Relaxed point defects in GaIn3P4 (I-42m)

Each is one defect in a periodic cell, named by the atoms that it adds and removes. Nearby atoms may have rearranged, and its site needn't be the most stable one. Unless it was free, the lattice is the bulk crystal's, which may come from another functional.

One P vacancy (Ga6In18P23, charge +3), relaxed in r2SCAN:
47
Lattice="2.8966 -8.6899 -5.7835 2.8966 8.6899 -5.7835 8.6899 -2.8966 5.7835" pbc="T T T"
In 5.802 -2.914 -8.737
In 8.985 -0.249 -8.368
In 5.555 3.186 -8.38
P 4.248 -4.259 -7.187
P 4.246 1.482 -7.152
P 7.269 -1.556 -7.148
In 6.112 -5.478 -6.059
Ga 8.721 -2.887 -5.777
Ga 2.931 -2.847 -5.794
In 5.801 0.012 -5.749
In 11.591 -0.024 -5.738
Ga 8.673 2.879 -5.739
In 5.763 5.78 -5.734
P 13.075 -4.285 -4.396
P 4.269 -1.512 -4.396
P 10.046 -1.507 -4.396
P 7.324 1.513 -4.388
P 4.263 4.229 -4.405
P 7.371 -4.212 -4.331
In 8.745 -5.8 -2.895
In 11.548 -2.883 -2.917
In 5.786 -2.838 -2.89
In 2.88 0.021 -2.932
In 8.684 0.001 -2.87
In 5.812 2.886 -2.905
In 11.562 2.866 -2.939
In 8.661 5.75 -2.932
P 10.183 -10.192 -1.431
P 10.232 -4.417 -1.386
P 1.398 -1.41 -1.427
P 7.163 -1.361 -1.37
P 4.423 1.338 -1.385
P 10.228 1.367 -1.393
P 7.153 4.418 -1.381
P 7.206 -7.113 -1.348
P 4.473 -4.384 -1.347
Ga 11.256 5.459 -0.348
In 8.684 -2.906 -0.024
Ga 5.834 0.018 0.005
Ga 11.562 -0.003 -0.002
In 8.663 2.855 -0.03
P 10.257 -7.167 1.331
P 4.417 -1.352 1.346
P 7.168 -4.424 1.364
P 10.21 -1.387 1.353
P 7.172 1.362 1.394
In 8.721 -0.025 2.848

One P vacancy (Ga6In18P23, charge -3), relaxed in r2SCAN:
47
Lattice="2.8966 -8.6899 -5.7835 2.8966 8.6899 -5.7835 8.6899 -2.8966 5.7835" pbc="T T T"
In 6.05 2.339 -8.817
In 5.778 -2.879 -8.633
P 7.377 -1.409 -7.264
P 4.342 -4.369 -7.107
P 4.225 1.516 -7.13
Ga 2.934 -3.009 -5.771
Ga 8.659 -2.851 -5.821
In 5.79 -0.022 -5.802
Ga 3.064 -8.26 -5.584
In 5.639 -6.246 -5.558
P 7.295 -4.301 -4.508
P 13.161 -4.212 -4.414
P 4.276 -1.567 -4.407
P 10.071 -1.536 -4.396
P 7.345 1.532 -4.42
P 4.255 4.292 -4.414
In 5.551 -8.15 -3.076
In 8.668 -5.759 -2.932
In 5.798 -2.993 -2.919
In 11.598 -2.942 -2.867
In 2.905 -0.044 -2.888
In 8.688 -0.01 -2.893
In 5.797 2.908 -2.929
P 4.47 1.352 -1.456
P 10.16 -10.188 -1.428
P 4.371 -4.495 -1.427
P 10.232 -4.486 -1.353
P 7.171 -1.432 -1.395
P 10.207 1.38 -1.379
P 7.158 4.453 -1.408
P 7.2 -7.118 -1.347
P 1.319 -1.29 -1.339
In 2.887 -2.875 -0.076
In 8.723 -8.664 0.01
Ga 5.824 -5.736 -0.009
In 8.714 -2.925 0.016
Ga 5.769 -0.028 -0.045
Ga 11.564 -0.006 0.02
In 8.709 2.959 0.017
P 7.148 1.38 1.34
P 7.172 -4.407 1.43
P 10.199 -1.369 1.409
P 4.269 -1.236 1.368
P 10.369 -7.322 1.469
In 5.709 -2.788 2.843
In 8.788 -5.824 2.915
In 8.657 0.043 2.908

One P vacancy (Ga6In18P23, charge +1), relaxed in r2SCAN:
47
Lattice="2.8966 -8.6899 -5.7835 2.8966 8.6899 -5.7835 8.6899 -2.8966 5.7835" pbc="T T T"
In 5.836 -2.946 -8.624
P 7.329 -1.425 -7.244
P 4.354 1.536 -7.237
P 4.293 -4.33 -7.092
Ga 2.911 -2.903 -5.778
Ga 8.692 -2.835 -5.841
In 5.792 -0.001 -5.776
In 11.569 -0.006 -5.777
Ga 2.948 2.902 -5.84
Ga 8.695 2.92 -5.75
In 5.789 5.774 -5.749
In 5.786 -5.829 -5.6
P 13.09 -4.329 -4.362
P 7.348 -4.209 -4.38
P 4.277 -1.527 -4.39
P 10.05 -1.518 -4.397
P 7.305 1.534 -4.373
P 4.268 4.246 -4.395
In 5.646 -8.379 -3.011
In 3.155 -5.908 -2.968
In 8.715 -5.751 -2.867
In 5.815 -2.862 -2.863
In 11.589 -2.865 -2.892
In 2.917 0.026 -2.909
In 8.677 0.006 -2.885
In 11.615 2.816 -2.937
In 5.765 2.885 -2.854
In 8.611 5.814 -2.923
P 10.195 -10.199 -1.431
P 7.17 -7.12 -1.367
P 4.453 -4.4 -1.366
P 10.253 -4.406 -1.369
P 1.404 -1.421 -1.432
P 10.226 1.367 -1.391
P 7.155 4.425 -1.376
P 7.174 -1.355 -1.348
P 4.377 1.368 -1.309
Ga 11.268 5.447 -0.318
In 8.706 -2.896 0.011
Ga 5.785 -0.009 0.02
In 8.652 2.851 -0.008
P 10.266 -1.363 1.344
P 10.318 -7.26 1.37
P 7.18 -4.406 1.406
P 4.32 -1.277 1.396
P 7.151 1.363 1.417
In 8.751 0.002 2.862

One P vacancy (Ga6In18P23, charge -1), relaxed in r2SCAN:
47
Lattice="2.8966 -8.6899 -5.7835 2.8966 8.6899 -5.7835 8.6899 -2.8966 5.7835" pbc="T T T"
In 5.817 -2.95 -8.579
P 7.384 -1.337 -7.351
P 4.28 1.51 -7.217
P 4.376 -4.411 -6.983
Ga 8.717 -2.761 -5.888
In 5.799 -0.001 -5.819
Ga 2.911 2.887 -5.81
Ga 2.949 -2.944 -5.744
Ga 14.298 -2.699 -5.457
In 5.898 -6.021 -5.414
P 7.407 -4.157 -4.439
P 4.279 -1.512 -4.378
P 10.101 -1.492 -4.427
P 7.318 1.529 -4.407
P 4.259 4.259 -4.413
P 13.028 -4.378 -4.31
In 5.809 -8.3 -3.257
In 2.941 -6.289 -3.347
In 8.718 -5.724 -2.896
In 5.785 -2.948 -2.889
In 11.543 -2.928 -2.859
In 8.696 -0.007 -2.919
In 5.787 2.9 -2.903
In 2.893 0.001 -2.83
In 11.602 2.956 -2.813
P 4.319 -4.589 -1.577
P 10.176 -10.182 -1.382
P 7.163 -7.106 -1.42
P 7.196 -1.414 -1.395
P 4.461 1.372 -1.355
P 10.201 1.372 -1.381
P 7.158 4.439 -1.395
P 10.242 -4.452 -1.323
P 1.296 -1.227 -1.229
Ga 5.749 -5.769 -0.055
In 2.867 -2.958 -0.117
In 8.689 -8.6 -0.028
In 8.709 -2.911 0.035
Ga 5.823 -0.05 -0.025
In 8.638 2.866 0.011
P 4.371 -1.39 1.29
P 10.263 -7.181 1.428
P 7.141 -4.421 1.379
P 10.241 -1.372 1.393
P 7.15 1.336 1.423
In 5.761 -2.861 2.875
In 8.742 0.013 2.947

One P vacancy (Ga6In18P23, charge +2, atomic moments summing to 0.4 μB), relaxed in r2SCAN:
47
Lattice="2.8966 -8.6899 -5.7835 2.8966 8.6899 -5.7835 8.6899 -2.8966 5.7835" pbc="T T T"
In 5.819 -2.926 -8.679
In 8.737 0.031 -8.591
In 5.805 2.966 -8.567
P 4.253 -4.283 -7.159
P 7.298 -1.502 -7.179
P 4.291 1.499 -7.18
In 5.986 -5.611 -5.895
Ga 2.912 -2.876 -5.785
Ga 8.714 -2.865 -5.811
In 5.794 -0.002 -5.756
In 11.574 -0.018 -5.759
Ga 8.695 2.903 -5.738
In 5.774 5.772 -5.746
P 13.082 -4.306 -4.376
P 4.269 -1.528 -4.391
P 10.048 -1.517 -4.393
P 7.317 1.525 -4.385
P 4.263 4.24 -4.4
P 7.368 -4.201 -4.349
In 8.73 -5.78 -2.883
In 5.798 -2.851 -2.873
In 11.567 -2.88 -2.899
In 2.891 0.017 -2.927
In 8.683 0.006 -2.878
In 11.595 2.843 -2.928
In 5.793 2.891 -2.885
In 8.639 5.789 -2.918
P 10.191 -10.192 -1.422
P 7.194 -7.113 -1.351
P 10.235 -4.414 -1.377
P 1.402 -1.41 -1.422
P 7.168 -1.356 -1.361
P 4.41 1.341 -1.366
P 10.227 1.369 -1.391
P 7.158 4.42 -1.379
P 4.473 -4.389 -1.344
Ga 11.275 5.468 -0.314
In 8.689 -2.902 -0.008
Ga 5.803 -0.004 0.013
Ga 11.597 0.003 -0.029
In 8.662 2.855 -0.019
P 10.235 -1.376 1.345
P 10.279 -7.212 1.354
P 7.177 -4.411 1.397
P 4.372 -1.326 1.374
P 7.155 1.36 1.399
In 8.725 -0.017 2.846

One P vacancy (Ga6In18P23, charge -2, atomic moments summing to 0.5 μB), relaxed in r2SCAN:
47
Lattice="2.8966 -8.6899 -5.7835 2.8966 8.6899 -5.7835 8.6899 -2.8966 5.7835" pbc="T T T"
Ga 5.744 0.255 -11.297
In 5.972 2.333 -9.004
In 5.797 -2.92 -8.601
P 7.377 -1.366 -7.314
P 4.254 1.518 -7.179
P 4.363 -4.394 -7.036
Ga 8.7 -2.787 -5.865
In 5.79 -0.008 -5.813
Ga 2.944 -2.976 -5.749
In 5.845 -6.066 -5.48
P 7.382 -4.195 -4.457
P 13.068 -4.322 -4.355
P 4.277 -1.535 -4.386
P 10.09 -1.507 -4.41
P 7.333 1.532 -4.42
P 4.257 4.279 -4.413
In 5.648 -8.194 -3.2
In 8.697 -5.742 -2.905
In 5.79 -2.963 -2.893
In 11.566 -2.935 -2.858
In 2.896 -0.018 -2.852
In 8.689 -0.006 -2.907
In 5.795 2.904 -2.924
P 4.339 -4.543 -1.508
P 10.161 -10.198 -1.401
P 7.172 -7.117 -1.394
P 7.186 -1.421 -1.387
P 4.475 1.363 -1.405
P 10.2 1.375 -1.381
P 7.155 4.444 -1.403
P 10.238 -4.471 -1.331
P 1.302 -1.265 -1.29
In 2.881 -2.915 -0.099
In 8.705 -8.629 -0.015
Ga 5.786 -5.75 -0.044
In 8.711 -2.92 0.032
Ga 5.798 -0.042 -0.025
Ga 11.583 -0.004 -0.004
In 8.658 2.899 0.011
P 4.306 -1.3 1.335
P 10.326 -7.267 1.447
P 7.15 -4.417 1.402
P 10.222 -1.368 1.403
P 7.148 1.351 1.395
In 8.747 -5.788 2.934
In 5.727 -2.824 2.854
In 8.702 0.016 2.94

One P vacancy (Ga6In18P23, charge -4, atomic moments summing to 0.5 μB), relaxed in r2SCAN:
47
Lattice="2.8966 -8.6899 -5.7835 2.8966 8.6899 -5.7835 8.6899 -2.8966 5.7835" pbc="T T T"
In 5.762 -2.868 -8.64
P 7.374 -1.469 -7.219
P 4.276 1.56 -7.17
P 4.307 -4.315 -7.128
Ga 2.903 -2.952 -5.793
Ga 8.672 -2.879 -5.785
In 5.799 -0.006 -5.824
Ga 2.89 2.872 -5.77
Ga 3.201 -8.277 -5.488
In 5.501 -6.187 -5.484
P 7.301 -4.314 -4.488
P 13.167 -4.2 -4.421
P 4.278 -1.539 -4.415
P 10.088 -1.519 -4.402
P 7.337 1.541 -4.411
P 4.253 4.288 -4.406
In 5.469 -8.311 -3.157
In 3.203 -6.262 -3.177
In 8.638 -5.79 -2.909
In 5.803 -2.982 -2.926
In 11.621 -2.911 -2.875
In 2.911 -0.04 -2.862
In 8.702 0.002 -2.9
In 5.777 2.897 -2.896
P 10.224 -10.225 -1.371
P 7.141 -7.187 -1.391
P 4.383 -4.497 -1.443
P 10.212 -4.444 -1.381
P 7.17 -1.408 -1.405
P 4.421 1.384 -1.389
P 10.214 1.384 -1.372
P 7.172 4.439 -1.396
P 1.332 -1.318 -1.335
In 2.911 -2.898 -0.075
In 8.731 -8.652 -0.026
Ga 5.823 -5.761 -0.035
In 8.7 -2.911 0.015
Ga 5.757 -0.029 -0.04
In 8.711 2.949 0.048
P 10.312 -7.238 1.426
P 7.163 -4.421 1.408
P 10.197 -1.372 1.417
P 4.334 -1.31 1.37
P 7.139 1.366 1.354
In 8.777 -5.803 2.9
In 5.764 -2.805 2.873
In 8.649 0.033 2.927

One Ga vacancy (Ga5In18P24, charge -3), relaxed in r2SCAN:
47
Lattice="2.8966 -8.6899 -5.7835 2.8966 8.6899 -5.7835 8.6899 -2.8966 5.7835" pbc="T T T"
In 5.698 -2.862 -8.721
P 4.276 -4.306 -7.158
P 7.333 -1.531 -7.208
P 4.268 1.53 -7.198
Ga 2.901 -2.94 -5.785
Ga 8.71 -2.877 -5.802
In 5.807 -0.001 -5.823
Ga 2.897 2.883 -5.782
In 5.738 -5.857 -5.683
P 4.164 -7.432 -4.514
P 13.214 -4.178 -4.497
P 7.34 -4.258 -4.412
P 4.285 -1.527 -4.422
P 10.091 -1.521 -4.403
P 7.32 1.531 -4.394
P 4.261 4.28 -4.404
In 5.743 -8.601 -2.963
In 2.991 -5.852 -2.962
In 8.689 -5.805 -2.886
In 11.644 -2.989 -2.949
In 5.795 -2.91 -2.894
In 8.724 0.003 -2.888
In 5.778 2.915 -2.879
In 2.844 -0.098 -2.837
P 7.158 -7.161 -1.366
P 4.428 -4.43 -1.369
P 10.209 -4.422 -1.361
P 7.169 -1.367 -1.377
P 4.4 1.37 -1.389
P 10.228 1.393 -1.375
P 7.189 4.435 -1.391
P 10.3 -10.306 -1.286
P 1.283 -1.285 -1.283
In 8.751 -8.737 -0.1
In 2.84 -2.853 -0.097
Ga 5.817 -5.773 0.016
In 8.688 -2.904 0.045
Ga 5.756 -0.003 0.006
In 8.744 2.956 0.089
P 10.215 -7.197 1.377
P 7.16 -4.422 1.441
P 4.38 -1.381 1.367
P 10.217 -1.368 1.418
P 7.155 1.371 1.361
In 8.801 -5.753 2.941
In 5.834 -2.782 2.937
In 8.592 -0.05 2.951

One Ga vacancy (Ga5In18P24, charge -2, atomic moments summing to 0.6 μB), relaxed in r2SCAN:
47
Lattice="2.8966 -8.6899 -5.7835 2.8966 8.6899 -5.7835 8.6899 -2.8966 5.7835" pbc="T T T"
In 5.695 -2.844 -8.725
P 4.29 -4.293 -7.153
P 7.327 -1.53 -7.207
P 4.272 1.527 -7.202
Ga 2.901 -2.936 -5.784
Ga 8.707 -2.877 -5.801
In 5.8 -0.002 -5.82
Ga 2.909 2.894 -5.802
In 5.75 -5.845 -5.674
P 4.167 -7.425 -4.528
P 13.21 -4.163 -4.522
P 7.346 -4.255 -4.406
P 4.284 -1.532 -4.417
P 10.085 -1.535 -4.387
P 7.314 1.527 -4.395
P 4.251 4.284 -4.399
In 5.73 -8.596 -2.946
In 3.001 -5.861 -2.946
In 8.69 -5.803 -2.876
In 11.65 -2.999 -2.941
In 5.796 -2.911 -2.891
In 2.866 -0.062 -2.861
In 8.715 0.006 -2.884
In 5.777 2.91 -2.88
P 10.273 -10.281 -1.357
P 7.17 -7.178 -1.362
P 4.417 -4.419 -1.365
P 10.213 -4.426 -1.36
P 7.167 -1.368 -1.377
P 4.403 1.377 -1.378
P 10.22 1.393 -1.375
P 7.179 4.417 -1.376
P 1.291 -1.285 -1.338
In 8.744 -8.74 -0.022
Ga 5.803 -5.786 0.016
In 8.692 -2.9 0.031
In 2.834 -2.846 -0.045
Ga 5.763 -0.007 0.006
In 8.742 2.942 0.105
P 10.235 -7.196 1.395
P 7.158 -4.431 1.414
P 4.381 -1.364 1.386
P 10.233 -1.362 1.391
P 7.148 1.36 1.379
In 8.762 -5.768 2.923
In 5.807 -2.85 2.919
In 8.658 -0.029 2.926

One In vacancy (Ga6In17P24, charge -3), relaxed in r2SCAN:
47
Lattice="2.8966 -8.6899 -5.7835 2.8966 8.6899 -5.7835 8.6899 -2.8966 5.7835" pbc="T T T"
Ga 5.798 -0.006 -11.541
In 5.894 -2.841 -8.586
In 8.626 -0.084 -8.588
In 5.714 2.84 -8.572
P 4.267 -4.256 -7.156
P 7.215 -1.416 -6.997
P 4.375 1.424 -6.994
Ga 8.647 -2.872 -5.87
In 5.794 -5.813 -5.782
In 11.553 -0.009 -5.753
In 5.797 5.771 -5.784
Ga 2.931 -2.862 -5.703
Ga 8.648 2.863 -5.712
P 4.379 -1.416 -4.573
P 7.202 1.408 -4.591
P 4.262 -7.321 -4.361
P 7.32 -4.266 -4.409
P 10.038 -1.562 -4.393
P 4.248 4.269 -4.396
P 13.12 -4.259 -4.349
In 5.701 -2.844 -2.985
In 2.965 -0.079 -2.991
In 8.628 0.086 -3.007
In 5.876 2.832 -3.008
In 8.68 -5.785 -2.882
In 11.588 2.894 -2.891
In 8.685 5.785 -2.896
In 11.647 -2.791 -2.81
P 10.215 -10.212 -1.374
P 7.152 -7.16 -1.376
P 4.448 -4.423 -1.39
P 10.238 -4.425 -1.39
P 1.382 -1.354 -1.388
P 7.166 -1.365 -1.44
P 4.427 1.373 -1.427
P 10.188 1.375 -1.398
P 7.164 4.393 -1.397
Ga 11.629 -0.021 -0.09
In 8.707 -2.869 -0.036
Ga 5.799 -0.003 -0.043
In 8.716 2.919 0.007
P 10.215 -7.187 1.393
P 7.19 -4.398 1.368
P 4.423 -1.353 1.379
P 10.235 -1.356 1.368
P 7.165 1.372 1.379
In 8.714 0 2.89

One In vacancy (Ga6In17P24, charge -2, atomic moments summing to 0.5 μB), relaxed in r2SCAN:
47
Lattice="2.8966 -8.6899 -5.7835 2.8966 8.6899 -5.7835 8.6899 -2.8966 5.7835" pbc="T T T"
Ga 5.797 -0.005 -11.545
In 5.889 -2.848 -8.578
In 8.644 -0.083 -8.598
In 5.797 2.863 -8.603
P 4.266 -4.256 -7.155
P 4.292 1.501 -7.087
P 7.238 -1.424 -7.016
In 5.804 -5.81 -5.797
Ga 8.659 -2.877 -5.84
In 11.556 -0.008 -5.761
Ga 2.91 2.894 -5.773
In 5.801 5.775 -5.783
Ga 2.936 -2.875 -5.695
Ga 8.661 2.87 -5.712
P 4.365 -1.385 -4.603
P 7.187 1.427 -4.615
P 4.283 -7.331 -4.376
P 7.313 -4.258 -4.413
P 13.131 -4.283 -4.363
P 10.039 -1.543 -4.38
P 4.27 4.276 -4.372
In 5.713 -2.814 -3.001
In 2.96 -0.087 -2.975
In 8.605 0.086 -3.002
In 5.883 2.828 -2.985
In 8.67 -5.79 -2.889
In 11.594 2.897 -2.882
In 8.687 5.785 -2.892
In 11.615 -2.878 -2.838
P 10.212 -10.214 -1.37
P 7.153 -7.159 -1.376
P 10.218 -4.45 -1.375
P 4.468 -4.396 -1.395
P 1.382 -1.358 -1.38
P 7.163 -1.361 -1.439
P 10.206 1.348 -1.411
P 4.428 1.365 -1.428
P 7.171 4.393 -1.391
In 8.7 -2.873 -0.034
Ga 5.795 -0.003 -0.036
In 8.715 2.9 0.006
P 10.209 -7.196 1.405
P 7.194 -4.401 1.374
P 4.428 -1.36 1.379
P 10.215 -1.368 1.393
P 7.161 1.372 1.378
In 8.698 0.008 2.902

One interstitial P atom (Ga6In18P25, charge +1), loosely relaxed in r2SCAN:
49
Lattice="2.8966 -8.6899 -5.7835 2.8966 8.6899 -5.7835 8.6899 -2.8966 5.7835" pbc="T T T"
In 5.809 -2.917 -8.684
In 8.633 0.004 -8.687
In 5.894 2.946 -8.37
P 4.299 -4.284 -7.196
P 7.311 -1.527 -7.173
P 4.269 1.514 -7.108
Ga 2.958 -2.852 -5.882
In 11.212 0.04 -5.887
Ga 2.979 8.458 -5.898
In 5.839 -5.801 -5.835
Ga 8.649 -2.926 -5.806
In 5.819 -0.012 -5.759
Ga 2.902 2.887 -5.749
In 5.82 5.812 -5.703
P 4.233 -7.275 -4.501
P 7.324 -4.293 -4.42
P 13.142 -4.318 -4.44
P 4.293 -1.546 -4.417
P 9.958 -1.545 -4.398
P 7.347 1.53 -4.393
P 4.286 4.254 -4.391
In 11.69 -2.796 -3.02
In 8.762 -5.755 -2.926
In 5.84 -2.886 -2.928
In 2.948 -0.012 -2.92
In 11.596 2.773 -2.92
In 5.813 2.885 -2.894
In 8.691 5.775 -2.854
In 8.655 -0.008 -2.85
P 7.066 -7.027 -1.487
P 10.292 -4.361 -1.461
P 1.469 -1.496 -1.48
P 10.277 -10.157 -1.364
P 7.165 -1.394 -1.356
P 4.453 1.343 -1.396
P 10.224 1.329 -1.371
P 7.164 4.409 -1.37
P 4.52 -4.307 -1.279
In 8.746 -2.91 -0.028
Ga 5.798 -0.015 0.006
In 8.693 2.87 -0.013
Ga 5.814 -5.745 0.067
P 10.83 -9.346 0.7
P 10.308 -7.242 1.222
P 7.237 -4.41 1.429
P 10.245 -1.394 1.387
P 4.444 -1.336 1.445
P 7.173 1.356 1.368
In 8.733 0.011 2.842

One interstitial P atom (Ga6In18P25, charge +3), relaxed in r2SCAN:
49
Lattice="2.8966 -8.6899 -5.7835 2.8966 8.6899 -5.7835 8.6899 -2.8966 5.7835" pbc="T T T"
Ga 5.795 0.025 -11.534
In 5.808 -2.896 -8.671
In 8.668 -0.001 -8.674
P 7.312 -1.521 -7.169
P 4.31 1.544 -7.191
P 4.32 -4.235 -7.115
In 5.804 -5.801 -5.756
Ga 8.686 -2.874 -5.821
In 5.792 -0.005 -5.823
Ga 3.048 2.893 -5.781
In 5.796 5.785 -5.783
Ga 2.916 -2.918 -5.749
P 7.282 1.553 -4.466
P 4.282 -7.311 -4.398
P 7.373 -4.267 -4.417
P 10.094 -1.561 -4.445
P 4.268 -1.491 -4.403
P 4.287 4.282 -4.377
P 13.151 -4.218 -4.344
In 8.692 0.004 -3.114
In 5.782 -2.934 -2.95
In 2.945 -5.773 -2.906
In 11.599 -2.854 -2.877
In 5.803 2.882 -2.906
In 8.664 -5.766 -2.847
In 2.875 -0.081 -2.837
P 7.173 -7.189 -1.393
P 10.288 -4.469 -1.412
P 4.449 -4.391 -1.383
P 4.384 1.389 -1.424
P 7.127 4.461 -1.432
P 10.181 -10.252 -1.348
P 1.311 -1.399 -1.345
P 7.26 -1.31 -1.305
P 10.117 1.299 -1.286
In 8.695 -8.684 0
Ga 5.792 -5.809 -0.045
In 8.686 -3.135 0
Ga 5.632 -0.011 -0.024
P 8.684 0.003 0.003
In 8.695 3.143 0.002
P 10.116 -1.31 1.292
P 7.251 1.301 1.271
P 10.221 -7.185 1.387
P 7.101 -4.484 1.417
P 4.388 -1.375 1.39
In 8.716 -5.785 2.852
In 5.784 -2.871 2.867
In 8.689 0.007 3.106

One interstitial P atom (Ga6In18P25, charge -1), loosely relaxed in r2SCAN:
49
Lattice="2.8966 -8.6899 -5.7835 2.8966 8.6899 -5.7835 8.6899 -2.8966 5.7835" pbc="T T T"
In 5.68 3.003 -8.674
In 5.822 -2.937 -8.644
In 8.39 0.017 -8.548
P 4.353 -4.326 -7.108
P 4.279 1.515 -7.137
P 7.25 -1.588 -7.017
Ga 2.959 -2.934 -5.776
Ga 8.763 -2.916 -5.753
In 5.65 5.599 -5.788
Ga 3.044 -8.616 -5.74
In 5.908 -5.848 -5.712
In 5.761 -0.006 -5.688
P 7.414 -4.289 -4.356
P 13.276 -4.187 -4.364
P 10.172 -1.541 -4.436
P 7.356 1.518 -4.396
P 4.205 -7.145 -4.324
P 4.271 -1.562 -4.334
P 4.221 4.132 -4.328
In 8.807 -0.001 -2.966
In 8.764 -5.91 -2.926
In 5.842 -2.924 -2.865
In 11.64 -2.926 -2.884
In 2.941 -0.058 -2.773
In 5.827 2.827 -2.822
P 7.348 -1.411 -1.462
P 10.357 -10.24 -1.359
P 7.145 -7.223 -1.426
P 10.285 -4.489 -1.4
P 4.421 -4.442 -1.384
P 1.3 -1.421 -1.41
P 10.285 1.37 -1.412
P 7.226 4.471 -1.435
P 4.554 1.27 -1.271
In 8.752 -8.721 -0.101
Ga 5.798 -5.845 -0.058
In 8.919 3.083 -0.074
In 8.774 -2.961 -0.01
Ga 11.564 -0.063 0.02
Ga 6.28 0.092 -0.017
P 3.418 -0.909 0.861
P 10.163 -7.116 1.333
P 7.131 -4.433 1.289
P 7.52 1.581 1.337
P 10.26 -1.453 1.42
P 5.308 -0.738 1.881
In 8.642 -5.748 2.808
In 5.932 -2.899 2.874
In 8.779 0.001 2.891

One interstitial P atom (Ga6In18P25, charge -3), loosely relaxed in r2SCAN:
49
Lattice="2.8966 -8.6899 -5.7835 2.8966 8.6899 -5.7835 8.6899 -2.8966 5.7835" pbc="T T T"
In 5.701 -2.993 -8.815
In 8.627 -0.009 -8.694
P 4.177 -4.344 -7.31
P 7.266 -1.622 -7.276
P 4.475 1.343 -7.252
In 5.758 -5.771 -5.879
Ga 8.628 -2.977 -5.882
Ga 3.142 2.643 -5.863
In 5.826 -0.168 -5.771
Ga 8.514 2.915 -5.759
In 5.807 5.742 -5.814
P 10.063 -1.637 -4.559
P 4.258 -7.337 -4.49
P 13.05 -4.259 -4.463
P 7.161 -4.174 -4.451
P 4.285 4.193 -4.474
P 4.344 -1.718 -4.402
P 7.289 1.442 -4.391
P 9.702 -7.059 -4.004
In 2.947 -5.782 -2.955
In 8.301 -0.519 -3.01
In 5.714 2.751 -2.951
In 11.568 -2.882 -2.922
In 3.022 -0.24 -2.866
In 11.54 2.817 -2.919
In 8.349 -5.513 -2.682
In 6.141 -2.555 -2.579
P 10.554 0.736 -1.864
P 10.211 -10.179 -1.47
P 4.449 -4.364 -1.477
P 7.032 4.408 -1.536
P 1.314 -1.447 -1.383
P 7.002 -7.156 -1.306
P 10.177 -4.349 -1.342
P 4.407 1.291 -1.35
P 7.877 -0.557 -0.398
In 8.653 -8.701 -0.05
Ga 11.604 -5.824 -0.082
P 9.376 1.029 -0.073
In 8.795 -2.864 0.189
Ga 5.751 0.193 0.225
In 8.182 3.148 0.255
P 10.214 -7.181 1.308
P 7.123 -4.441 1.382
P 4.392 -1.372 1.386
P 10.551 -1.509 1.492
In 8.64 -0.065 2.55
In 5.783 -2.895 2.882
Ga 8.628 -2.892 5.716

One interstitial P atom (Ga6In18P25, charge +2, atomic moments summing to 0.5 μB), loosely relaxed in r2SCAN:
49
Lattice="2.8966 -8.6899 -5.7835 2.8966 8.6899 -5.7835 8.6899 -2.8966 5.7835" pbc="T T T"
In 5.834 -2.9 -8.714
In 8.618 0.023 -8.678
In 5.914 2.978 -8.3
P 4.325 -4.262 -7.229
P 7.305 -1.512 -7.183
P 4.266 1.507 -7.113
In 5.837 -5.77 -5.86
Ga 2.968 -2.884 -5.902
In 11.157 0.078 -5.925
Ga 2.988 8.402 -5.925
Ga 8.66 -2.913 -5.831
In 5.811 -0.017 -5.757
Ga 2.904 2.884 -5.743
Ga 8.705 2.958 -5.695
In 5.833 5.813 -5.68
P 4.177 -7.243 -4.534
P 7.326 -4.27 -4.441
P 13.14 -4.316 -4.449
P 4.282 -1.564 -4.428
P 9.971 -1.546 -4.41
P 7.342 1.528 -4.394
P 4.297 4.249 -4.397
In 8.769 -5.732 -2.959
In 11.677 -2.819 -3.005
In 5.86 -2.863 -2.942
In 2.964 -0.008 -2.935
In 8.66 -0.008 -2.861
In 11.597 2.757 -2.902
In 5.811 2.88 -2.888
In 8.679 5.77 -2.845
P 7.044 -6.973 -1.521
P 1.502 -1.514 -1.494
P 10.28 -4.377 -1.449
P 7.173 -1.386 -1.357
P 4.446 1.342 -1.389
P 10.229 1.313 -1.371
P 7.172 4.4 -1.366
P 10.3 -10.132 -1.305
P 4.554 -4.27 -1.267
In 8.745 -2.905 -0.027
Ga 5.805 -0.01 0.002
In 8.702 2.855 -0.016
P 10.712 -9.494 0.837
P 10.315 -7.316 1.211
P 7.254 -4.409 1.441
P 10.242 -1.397 1.394
P 7.177 1.351 1.373
P 4.445 -1.312 1.455
In 8.748 0.027 2.848

One interstitial P atom (Ga6In18P25, charge -2, atomic moments summing to 0.5 μB), loosely relaxed in r2SCAN:
49
Lattice="2.8966 -8.6899 -5.7835 2.8966 8.6899 -5.7835 8.6899 -2.8966 5.7835" pbc="T T T"
In 5.731 -2.955 -8.795
In 8.651 -0.013 -8.686
P 7.283 -1.61 -7.257
P 4.243 -4.274 -7.218
P 4.425 1.372 -7.213
Ga 8.618 -3.012 -5.898
In 5.761 -5.815 -5.833
In 5.802 -0.163 -5.794
In 11.565 -0.023 -5.816
Ga 3.071 2.687 -5.837
Ga 8.553 2.922 -5.758
In 5.814 5.726 -5.796
P 10.075 -1.696 -4.582
P 4.268 4.194 -4.452
P 4.244 -7.346 -4.445
P 7.236 -4.275 -4.449
P 13.04 -4.251 -4.431
P 4.298 -1.668 -4.393
P 7.254 1.466 -4.432
P 9.786 -7.158 -4.027
In 8.291 -0.516 -3.199
In 2.941 -5.778 -2.911
In 11.559 -2.882 -2.884
In 5.709 2.749 -2.935
In 11.548 2.839 -2.905
In 2.959 -0.209 -2.849
In 8.436 -5.601 -2.667
In 6.132 -2.612 -2.723
P 10.548 0.742 -1.904
P 10.236 -10.186 -1.454
P 4.478 -4.354 -1.465
P 7.042 4.401 -1.541
P 7.027 -7.177 -1.291
P 10.163 -4.34 -1.314
P 1.317 -1.457 -1.347
P 4.398 1.281 -1.347
P 7.835 -0.521 -0.698
P 9.319 1.023 -0.146
Ga 11.57 -5.803 -0.032
Ga 11.53 5.788 -0.038
In 8.709 -2.806 0.126
Ga 5.77 0.155 0.2
In 8.207 3.163 0.253
P 10.215 -7.191 1.337
P 7.13 -4.424 1.382
P 4.408 -1.381 1.384
P 10.425 -1.479 1.509
In 8.75 0.034 2.734
In 5.794 -2.892 2.891
